Relaxed crystal structures

Al3RuO6 (R-3), relaxed in r2SCAN:
{"group": "R-3", "cell": {"a": 4.81, "c": 27.095}, "sites": [["Ru", "6c", 0, 0, 0.3282], ["Al", "6c", 0, 0, 0.0787], ["Al", "6c", 0, 0, 0.1763], ["Al", "6c", 0, 0, 0.4292], ["O", "18f", 0.6466, 0.6793, 0.0477], ["O", "18f", 0.6939, 0.0003, 0.1269]]}

LiIr3O6 (Pnnm), relaxed in r2SCAN:
{"group": "Pnnm", "cell": {"a": 4.543, "b": 4.694, "c": 9.446}, "sites": [["Ir", "2a", 0, 0, 0], ["Ir", "4e", 0, 0, 0.3309], ["Li", "2c", 0, 0.5, 0], ["O", "4g", 0.3308, 0.2871, 0], ["O", "8h", 0.3245, 0.2886, 0.3344]]}

Ti3NbO6 (R3), relaxed in r2SCAN:
{"group": "R3", "cell": {"a": 5.109, "c": 14.221}, "sites": [["Nb", "3a", 0, 0, 0.345], ["Ti", "3a", 0, 0, 0.1593], ["Ti", "3a", 0, 0, 0.6587], ["Ti", "3a", 0, 0, 0.8465], ["O", "9b", 0.3258, 0.0044, 0.2492], ["O", "9b", 0.6824, -0.0138, 0.7546]]}

TiTa3O6 (R-3), relaxed in r2SCAN:
{"group": "R-3", "cell": {"a": 7.9, "c": 14.429}, "sites": [["Ta", "18f", 0.2167, 0.0225, 0.0774], ["Ti", "6c", 0, 0, 0.2745], ["O", "18f", 0.1811, 0.2085, 0.1735], ["O", "18f", 0.4296, 0.2593, -0.001]]}

Rh3RuO6 (R3), relaxed in r2SCAN:
{"group": "R3", "cell": {"a": 5.161, "c": 13.796}, "sites": [["Ru", "3a", 0, 0, 0.347], ["Rh", "3a", 0, 0, 0.1512], ["Rh", "3a", 0, 0, 0.65], ["Rh", "3a", 0, 0, 0.8476], ["O", "9b", 0.3039, 0.001, 0.2502], ["O", "9b", 0.6966, 0.0017, 0.7492]]}

Al3ReO6 (R-3), relaxed in r2SCAN:
{"group": "R-3", "cell": {"a": 4.747, "c": 27.873}, "sites": [["Re", "6c", 0, 0, 0.3298], ["Al", "6c", 0, 0, 0.081], ["Al", "6c", 0, 0, 0.1757], ["Al", "6c", 0, 0, 0.4304], ["O", "18f", 0.6479, 0.6766, 0.0501], ["O", "18f", 0.693, -0.0002, 0.1278]]}

Hf3ZrO6 (Cmm2), relaxed in r2SCAN:
{"group": "Cmm2", "cell": {"a": 6.248, "b": 6.284, "c": 5.627}, "sites": [["Zr", "2a", 0, 0, 0.255], ["Hf", "2b", 0, 0.5, 0.254], ["Hf", "4c", 0.25, 0.25, 0.7432], ["O", "4c", 0.25, 0.25, 0.1322], ["O", "2a", 0, 0, 0.8593], ["O", "2b", 0, 0.5, 0.8641], ["O", "4e", 0, 0.2535, 0.5002]]}

Hf3ZrO6 (Cmm2), relaxed in LDA:
{"group": "Cmm2", "cell": {"a": 6.146, "b": 6.169, "c": 5.596}, "sites": [["Zr", "2a", 0, 0, 0.255], ["Hf", "2b", 0, 0.5, 0.2543], ["Hf", "4c", 0.25, 0.25, 0.7485], ["O", "4c", 0.25, 0.25, 0.1369], ["O", "2a", 0, 0, 0.8615], ["O", "2b", 0, 0.5, 0.866], ["O", "4e", 0, 0.2532, 0.503]]}

Hf3TaO6 (Cmm2), relaxed in r2SCAN:
{"group": "Cmm2", "cell": {"a": 6.12, "b": 6.247, "c": 5.657}, "sites": [["Ta", "2a", 0, 0, 0.255], ["Hf", "2b", 0, 0.5, 0.2464], ["Hf", "4c", 0.25, 0.25, 0.7426], ["O", "4c", 0.25, 0.25, 0.1281], ["O", "2a", 0, 0, 0.8721], ["O", "2b", 0, 0.5, 0.8591], ["O", "4e", 0, 0.2487, 0.4922]]}

Hf3TiO6 (Cmm2), relaxed in r2SCAN:
{"group": "Cmm2", "cell": {"a": 6.164, "b": 6.102, "c": 5.638}, "sites": [["Ti", "2a", 0, 0, 0.255], ["Hf", "2b", 0, 0.5, 0.2497], ["Hf", "4c", 0.25, 0.25, 0.7484], ["O", "4c", 0.25, 0.25, 0.1377], ["O", "2a", 0, 0, 0.8679], ["O", "2b", 0, 0.5, 0.8634], ["O", "4e", 0, 0.2488, 0.4991]]}

ScHf3O6 (Cmm2), relaxed in r2SCAN:
{"group": "Cmm2", "cell": {"a": 6.21, "b": 6.148, "c": 5.672}, "sites": [["Sc", "2a", 0, 0, 0.255], ["Hf", "2b", 0, 0.5, 0.2588], ["Hf", "4c", 0.25, 0.25, 0.7569], ["O", "4c", 0.25, 0.25, 0.1444], ["O", "2a", 0, 0, 0.8634], ["O", "2b", 0, 0.5, 0.8707], ["O", "4e", 0, 0.2517, 0.5069]]}

MgIr3O6 (P21), relaxed in r2SCAN:
{"group": "P2_1", "cell": {"a": 5.322, "b": 7.33, "c": 5.299, "beta": 89.07}, "sites": [["Mg", "2a", 0.03, 0.106, 0.4969], ["Ir", "2a", 0.459, 0.8782, 0.4994], ["Ir", "2a", 0.9693, 0.8839, -0.0007], ["Ir", "2a", 0.5488, 0.0836, -0.0016], ["O", "2a", 0.1072, 0.838, 0.3513], ["O", "2a", 0.4056, 0.135, 0.3523], ["O", "2a", 0.8979, 0.1421, 0.1411], ["O", "2a", 0.6035, 0.824, 0.1473], ["O", "2a", 0.2616, -0.0156, 0.8072], ["O", "2a", 0.7542, -0.0192, 0.6966]]}

HfZr3O6 (Cmm2), relaxed in r2SCAN:
{"group": "Cmm2", "cell": {"a": 6.306, "b": 6.268, "c": 5.664}, "sites": [["Hf", "2a", 0, 0, 0.255], ["Zr", "2b", 0, 0.5, 0.2566], ["Zr", "4c", 0.25, 0.25, 0.7473], ["O", "4c", 0.25, 0.25, 0.1395], ["O", "2a", 0, 0, 0.8697], ["O", "2b", 0, 0.5, 0.865], ["O", "4e", 0, 0.2463, 0.5001]]}
